Relaxed point defects in LuScC (R-3m)

Each is one defect in a periodic cell, named by the atoms that it adds and removes. Nearby atoms may have rearranged, and its site needn't be the most stable one. Unless it was free, the lattice is the bulk crystal's, which may come from another functional.

O in place of one C atom (C23Lu24OSc24), relaxed in r2SCAN:
72
Lattice="10.3048 5.9495 0 6.8698 3.9663 -11.2098 0 11.8989 0" pbc="T T T"
Lu 10.31 8.026 -9.751
Lu 12.106 16.815 -9.751
Lu 8.526 4.923 -9.731
Lu 8.664 10.857 -9.749
Lu 11.939 10.867 -9.749
Lu 15.517 10.872 -9.728
Lu 6.869 13.951 -9.728
Lu 13.735 13.974 -9.749
Lu 15.381 16.804 -9.749
Sc 6.87 7.932 -9.588
Sc 13.739 7.932 -9.587
Sc 10.305 13.883 -9.588
C 6.87 5.96 -8.414
C 5.188 8.895 -8.364
C 8.554 8.897 -8.368
C 12.062 8.909 -8.368
C 15.446 8.918 -8.41
C 10.297 11.944 -8.364
C 8.596 14.868 -8.414
C 11.982 14.859 -8.368
C 13.746 17.89 -8.368
Sc 8.44 7.026 -7.052
Sc 10.305 15.696 -7.052
Lu 6.869 3.966 -7.045
Sc 5.306 7.025 -7.048
Sc 12.182 7.033 -7.046
Sc 6.873 9.726 -7.043
Sc 13.736 9.74 -7.049
Lu 10.304 9.916 -7.042
Sc 4.999 12.975 -7.049
Sc 8.737 12.982 -7.048
Sc 11.859 12.988 -7.043
Lu 13.74 15.865 -7.042
C 3.435 1.983 -5.605
C 6.884 7.908 -5.605
C 10.291 13.906 -5.605
Sc 4.993 2.883 -4.164
Lu 10.306 5.95 -4.165
Lu 3.434 5.95 -4.168
Sc 6.87 6.119 -4.158
Sc 5.315 8.826 -4.166
Sc 8.437 8.833 -4.161
Sc 12.176 8.84 -4.161
Lu 6.87 11.898 -4.168
Sc 3.439 12.074 -4.161
Sc 10.301 12.089 -4.166
Sc 8.734 14.789 -4.158
Sc 11.868 14.789 -4.161
C 1.729 0.998 -2.799
C 3.428 3.925 -2.842
C 8.579 6.946 -2.796
C 5.192 6.956 -2.842
C 6.877 9.87 -2.845
C 5.113 12.905 -2.842
C 8.62 12.918 -2.842
C 11.987 12.92 -2.845
C 10.305 15.855 -2.796
Sc 3.435 1.983 -1.623
Sc 6.87 7.932 -1.622
Sc 10.304 13.882 -1.622
Lu 1.794 5.01 -1.461
Lu 5.069 5 -1.459
Lu 8.649 4.993 -1.479
Lu 3.44 7.841 -1.461
Lu 10.306 7.863 -1.481
Lu 1.658 10.943 -1.481
Lu 5.236 10.947 -1.461
Lu 8.51 10.957 -1.461
Lu 6.864 13.789 -1.459
O 0 0 0
C 3.434 5.951 0
C 6.871 11.897 0
